Relaxed surfaces of LiMg3Rh2 (Fd-3m)

Miller indices refer to the conventional cell with roughly a = 11.8 Å. A slab's termination, or an adsorbate's site, needn't be the most stable one. Unless it was free, the lattice is the bulk crystal's, which may come from another functional.

A (111) slab (16 Li, 48 Mg and 32 Rh atoms), relaxed in r2SCAN:
96
Lattice="8.199 0 0 0 14.201 0 0 0 27.7289" pbc="T T F"
Li 2.05 5.921 7.024
Mg 6.149 1.411 7.874
Mg 4.427 4.526 7.864
Mg 7.872 4.526 7.864
Mg 2.05 8.684 7.854
Mg 0.217 11.727 7.865
Mg 3.883 11.727 7.865
Rh 2.05 4.33 9.109
Rh 0.678 6.714 9.103
Rh 3.422 6.714 9.103
Rh 6.149 11.44 9.213
Rh 4.776 13.807 9.226
Rh 7.522 13.807 9.226
Mg 6.149 6.406 9.332
Mg 4.516 9.244 9.349
Mg 7.782 9.244 9.349
Mg 0.416 2.111 9.361
Mg 3.683 2.111 9.361
Mg 2.05 13.495 9.374
Rh 6.149 3.511 9.539
Rh 2.05 10.689 9.512
Li 4.114 4.73 10.542
Li 8.184 4.73 10.542
Li 2.05 8.312 10.537
Li 6.149 1.191 10.596
Li 0.016 11.822 10.588
Li 4.084 11.822 10.588
Rh 2.05 5.925 11.324
Rh 6.149 13.011 11.42
Mg 0.393 0.225 11.699
Mg 3.706 0.225 11.699
Mg 2.05 3.114 11.665
Mg 4.488 7.327 11.654
Mg 7.811 7.327 11.654
Mg 6.149 10.19 11.688
Rh 4.748 2.756 11.918
Rh 7.551 2.756 11.918
Rh 6.149 5.173 11.9
Rh 0.652 9.831 11.916
Rh 3.447 9.831 11.916
Rh 2.05 12.26 11.932
Mg 6.149 0.746 13.35
Mg 0.38 4.967 13.329
Mg 3.72 4.967 13.329
Mg 2.05 7.842 13.331
Mg 4.48 12.042 13.351
Mg 7.818 12.042 13.351
Li 6.149 3.566 13.861
Li 2.05 10.635 13.868
Mg 0.381 2.159 14.377
Mg 3.719 2.159 14.377
Mg 6.149 6.36 14.398
Mg 4.479 9.235 14.4
Mg 7.819 9.235 14.4
Mg 2.05 13.455 14.379
Rh 6.149 1.941 15.797
Rh 4.752 4.37 15.813
Rh 7.547 4.37 15.813
Rh 2.05 9.028 15.828
Rh 0.648 11.445 15.811
Rh 3.451 11.445 15.811
Mg 2.05 4.011 16.041
Mg 4.493 13.976 16.029
Mg 7.805 13.976 16.029
Mg 0.388 6.875 16.074
Mg 3.711 6.875 16.074
Mg 6.149 11.087 16.064
Rh 2.05 1.19 16.308
Rh 6.149 8.276 16.405
Li 4.115 2.379 17.141
Li 8.183 2.379 17.141
Li 2.05 13.01 17.132
Li 6.149 5.889 17.192
Li 0.015 9.471 17.186
Li 4.085 9.471 17.186
Rh 6.149 3.512 18.217
Rh 2.05 10.69 18.19
Mg 6.149 0.706 18.355
Mg 0.417 4.957 18.38
Mg 3.683 4.957 18.38
Mg 2.05 7.795 18.397
Mg 4.516 12.09 18.368
Mg 7.783 12.09 18.368
Rh 0.677 0.394 18.503
Rh 3.423 0.394 18.503
Rh 2.05 2.761 18.516
Rh 4.777 7.487 18.626
Rh 7.521 7.487 18.626
Rh 6.149 9.871 18.619
Mg 4.316 2.474 19.864
Mg 7.982 2.474 19.864
Mg 6.149 5.517 19.875
Mg 0.327 9.675 19.865
Mg 3.772 9.675 19.865
Mg 2.05 12.79 19.855
Li 6.149 8.28 20.705

A (111) slab (8 Li, 24 Mg and 16 Rh atoms), relaxed in r2SCAN with the first 20 atoms held:
48
Lattice="8.199 0 0 -4.0995 7.1005 0 0 0 27.2004" pbc="T T F"
Rh -2.05 5.917 11.395
Mg 4.477 0.218 11.662
Mg 7.821 0.218 11.662
Mg 6.149 3.114 11.662
Rh 0.65 2.742 11.926
Rh 3.45 2.742 11.926
Rh 2.05 5.167 11.926
Mg 2.05 0.747 13.336
Mg -0.378 4.952 13.336
Mg 4.477 4.952 13.336
Li 2.05 3.55 13.864
Mg -0.378 2.149 14.393
Mg 4.477 2.149 14.393
Mg 2.05 6.353 14.393
Rh 2.05 1.933 15.803
Rh 0.65 4.359 15.803
Rh 3.45 4.359 15.803
Mg -2.05 3.986 16.066
Mg -3.722 6.882 16.066
Mg -0.378 6.882 16.066
Li -2.05 5.917 7.044
Mg 2.05 1.56 7.885
Mg 0.326 4.545 7.885
Mg 3.773 4.545 7.885
Rh -2.05 4.338 9.133
Rh -3.418 6.707 9.133
Rh -0.682 6.707 9.133
Mg -0.428 2.12 9.352
Mg 4.527 2.12 9.352
Mg 2.05 6.411 9.352
Rh 2.05 3.55 9.576
Li 2.05 1.194 10.563
Li 0.009 4.729 10.563
Li 4.091 4.729 10.563
Rh 6.149 1.183 16.338
Li 0.025 2.382 17.166
Li 4.074 2.382 17.166
Li 2.05 5.888 17.166
Rh 2.05 3.55 18.25
Mg 2.05 0.714 18.377
Mg -0.407 4.968 18.377
Mg 4.506 4.968 18.377
Rh 4.779 0.392 18.539
Rh 7.519 0.392 18.539
Rh 6.149 2.765 18.539
Mg 0.223 2.495 19.883
Mg 3.877 2.495 19.883
Mg 2.05 5.66 19.883

A (110) slab (12 Li, 36 Mg and 24 Rh atoms), relaxed in r2SCAN with the first 24 atoms held:
72
Lattice="8.199 0 0 0 11.5951 0 0 0 25.2382" pbc="T T F"
Rh 6.149 0.459 11.269
Rh 2.05 11.136 11.269
Mg 0.378 4.348 11.541
Mg 3.722 4.348 11.541
Mg 4.477 7.247 11.541
Mg 7.821 7.247 11.541
Li 6.149 2.899 11.919
Li 2.05 8.696 11.919
Mg 0.378 1.449 12.297
Mg 3.722 1.449 12.297
Mg 4.477 10.146 12.297
Mg 7.821 10.146 12.297
Rh 6.149 5.338 12.568
Rh 2.05 6.257 12.568
Mg 6.149 0.915 13.969
Rh 4.749 3.358 13.969
Rh 7.549 3.358 13.969
Mg 2.05 3.814 13.969
Li 0 5.798 13.969
Li 4.099 5.798 13.969
Mg 6.149 7.781 13.969
Rh 0.65 8.237 13.969
Rh 3.45 8.237 13.969
Mg 2.05 10.68 13.969
Rh 6.149 5.42 7.449
Rh 2.05 6.175 7.449
Mg 0.379 1.355 7.549
Mg 3.72 1.355 7.549
Mg 4.479 10.24 7.549
Mg 7.82 10.24 7.549
Li 6.149 2.913 7.582
Li 2.05 8.682 7.582
Mg 0.413 4.392 8.273
Mg 3.686 4.392 8.273
Mg 4.513 7.203 8.273
Mg 7.785 7.203 8.273
Rh 6.149 0.478 8.474
Rh 2.05 11.118 8.474
Rh 4.749 2.459 9.78
Rh 7.549 2.459 9.78
Rh 0.65 9.136 9.78
Rh 3.45 9.136 9.78
Li 0 0 9.925
Li 4.099 0 9.925
Mg 2.05 1.996 9.884
Mg 6.149 4.841 9.902
Mg 2.05 6.754 9.902
Mg 6.149 9.599 9.884
Rh 6.149 5.361 15.399
Rh 2.05 6.234 15.399
Mg 0.381 1.437 15.664
Mg 3.718 1.437 15.664
Mg 4.481 10.158 15.664
Mg 7.818 10.158 15.664
Li 6.149 2.856 15.953
Li 2.05 8.739 15.953
Mg 0.378 4.335 16.392
Mg 3.722 4.335 16.392
Mg 4.477 7.26 16.392
Mg 7.821 7.26 16.392
Rh 6.149 0.428 16.725
Rh 2.05 11.167 16.725
Rh 4.749 2.399 17.901
Rh 7.55 2.399 17.901
Rh 0.649 9.196 17.901
Rh 3.45 9.196 17.901
Mg 6.149 4.67 17.999
Mg 2.05 6.925 17.999
Mg 2.05 2.093 18.063
Mg 6.149 9.503 18.063
Li 0 0 18.46
Li 4.099 0 18.46

A (331) slab (16 Li, 48 Mg and 32 Rh atoms), relaxed in r2SCAN with the first 43 atoms held:
96
Lattice="8.199 0 0 4.0995 17.8692 0 0 0 27.7106" pbc="T T F"
Mg 10.249 12.276 11.405
Mg 3.722 2.908 11.895
Mg 8.577 2.908 11.895
Rh 3.45 9.898 11.966
Rh 8.848 9.898 11.966
Mg 6.149 9.454 12.07
Li 4.099 7.524 12.525
Li 8.199 7.524 12.525
Mg 3.722 14.961 12.49
Mg 8.577 14.961 12.49
Li 6.149 16.459 12.525
Mg 4.477 0.087 12.56
Mg 7.821 0.087 12.56
Mg 2.05 5.593 12.98
Rh 4.749 5.149 13.085
Rh 7.549 5.149 13.085
Mg 4.477 12.14 13.155
Mg 7.821 12.14 13.155
Mg 6.149 2.772 13.645
Rh 6.149 14.233 13.717
Rh 2.05 8.292 13.783
Li 10.249 10.816 13.855
Rh 10.249 13.339 13.928
Rh 6.149 7.398 13.994
Mg 2.05 0.99 14.065
Mg 4.477 9.491 14.555
Mg 7.821 9.491 14.555
Rh 4.749 16.482 14.626
Rh 7.549 16.482 14.626
Mg 10.249 16.038 14.73
Mg 3.722 3.675 15.15
Mg 8.577 3.675 15.15
Li 6.149 5.173 15.185
Mg 3.722 6.67 15.22
Mg 8.577 6.67 15.22
Li 4.099 14.107 15.185
Li 8.199 14.107 15.185
Mg 6.149 12.177 15.64
Rh 3.45 11.733 15.745
Rh 8.848 11.733 15.745
Mg 4.477 0.854 15.815
Mg 7.821 0.854 15.815
Mg 10.249 9.355 16.305
Mg 3.845 1.896 7.349
Mg 8.453 1.897 7.349
Mg 8.556 16.998 7.962
Mg 11.941 16.999 7.961
Li 6.15 15.465 8.394
Rh 6.149 1.088 8.464
Rh 2.049 0.232 8.569
Mg 6.149 5.474 8.81
Mg 2.05 2.938 9.426
Rh 4.785 3.282 9.39
Rh 7.513 3.281 9.39
Li 4.096 0.952 9.938
Li 8.203 0.952 9.938
Mg 4.338 8.417 9.97
Mg 7.96 8.417 9.971
Mg 10.248 16.819 10.349
Rh 4.79 16.451 10.387
Rh 7.508 16.451 10.388
Mg 3.688 5.564 10.48
Mg 8.61 5.564 10.48
Mg 6.149 14.197 11.037
Rh 6.149 1.721 11.141
Rh 6.149 6.822 11.125
Rh 2.05 7.697 11.141
Rh 2.049 0.766 11.316
Li 6.149 4.253 11.254
Rh 6.149 2.961 16.361
Rh 6.15 14.867 16.519
Li 6.149 17.416 16.484
Rh 2.05 2.035 16.623
Rh 10.249 13.933 16.612
Mg 6.149 7.407 16.742
Rh 4.79 5.159 17.244
Rh 7.508 5.159 17.245
Mg 8.632 16.1 17.249
Mg 11.866 16.1 17.248
Mg 2.05 4.83 17.346
Mg 4.422 13.293 17.716
Mg 7.877 13.292 17.717
Li 4.095 2.831 17.773
Li 8.204 2.831 17.773
Li 10.249 11.692 17.968
Mg 6.149 0.858 18.3
Rh 0.685 0.509 18.416
Rh 3.414 0.509 18.416
Mg 6.149 16.109 18.839
Rh 6.15 3.593 19.048
Rh 2.05 2.787 19.314
Mg 3.843 4.826 19.678
Mg 8.456 4.825 19.678
Mg 4.454 2.075 20.358
Mg 7.844 2.075 20.358
Li 2.05 0.519 20.638

A (100) slab (16 Li, 48 Mg and 32 Rh atoms), relaxed in r2SCAN:
96
Lattice="8.199 0 0 0 16.3979 0 0 0 25.9351" pbc="T T F"
Li 2.039 10.249 6.833
Li 6.16 10.249 6.833
Rh 0 0.773 7.73
Rh 0 3.327 7.73
Rh 0 8.909 7.726
Rh 0 11.588 7.726
Mg 0 6.133 8.077
Mg 0 14.365 8.077
Mg 2.26 4.396 8.642
Mg 5.939 4.396 8.642
Mg 2.317 7.839 8.619
Mg 5.882 7.839 8.619
Mg 2.317 12.659 8.619
Mg 5.882 12.659 8.619
Mg 2.26 16.102 8.642
Mg 5.939 16.102 8.642
Mg 4.099 10.249 9.395
Mg 4.099 2.05 9.541
Rh 1.467 10.249 9.516
Rh 6.732 10.249 9.516
Rh 1.458 2.05 9.576
Rh 6.741 2.05 9.576
Li 0 0.024 10.093
Li 0 4.076 10.093
Li 0 8.226 10.092
Li 0 12.271 10.092
Rh 1.411 6.159 10.491
Rh 6.788 6.159 10.491
Rh 1.411 14.339 10.491
Rh 6.788 14.339 10.491
Mg 4.099 6.147 10.943
Mg 4.099 14.351 10.943
Mg 2.408 0.354 11.541
Mg 5.791 0.354 11.541
Mg 2.408 3.745 11.541
Mg 5.791 3.745 11.541
Mg 2.425 8.574 11.525
Mg 5.774 8.574 11.525
Mg 2.425 11.924 11.525
Mg 5.774 11.924 11.525
Mg 0 10.249 12.036
Mg 0 2.05 12.067
Rh 0 4.772 12.508
Rh 0 7.546 12.5
Rh 0 12.951 12.5
Rh 0 15.725 12.508
Li 2.05 6.164 12.968
Li 6.149 6.164 12.968
Li 2.05 14.333 12.968
Li 6.149 14.333 12.968
Rh 4.099 4.772 13.427
Rh 4.099 7.546 13.435
Rh 4.099 12.951 13.435
Rh 4.099 15.725 13.427
Mg 4.099 2.05 13.868
Mg 4.099 10.249 13.899
Mg 1.692 0.354 14.394
Mg 6.507 0.354 14.394
Mg 1.692 3.745 14.394
Mg 6.507 3.745 14.394
Mg 1.675 8.574 14.41
Mg 6.524 8.574 14.41
Mg 1.675 11.924 14.41
Mg 6.524 11.924 14.41
Mg 0 6.147 14.992
Mg 0 14.351 14.992
Rh 2.689 6.159 15.444
Rh 5.51 6.159 15.444
Rh 2.689 14.339 15.444
Rh 5.51 14.339 15.444
Li 4.099 0.024 15.842
Li 4.099 4.076 15.842
Li 4.099 8.226 15.843
Li 4.099 12.271 15.843
Mg 0 2.05 16.394
Rh 2.641 2.05 16.359
Rh 5.557 2.05 16.359
Rh 2.633 10.249 16.419
Rh 5.566 10.249 16.419
Mg 0 10.249 16.541
Mg 1.84 4.396 17.293
Mg 6.359 4.396 17.293
Mg 1.782 7.839 17.316
Mg 6.417 7.839 17.316
Mg 1.782 12.659 17.316
Mg 6.417 12.659 17.316
Mg 1.84 16.102 17.293
Mg 6.359 16.102 17.293
Mg 4.099 6.133 17.858
Mg 4.099 14.365 17.858
Rh 4.099 0.773 18.205
Rh 4.099 3.327 18.205
Rh 4.099 8.909 18.209
Rh 4.099 11.588 18.209
Li 2.06 10.249 19.102
Li 6.139 10.249 19.102
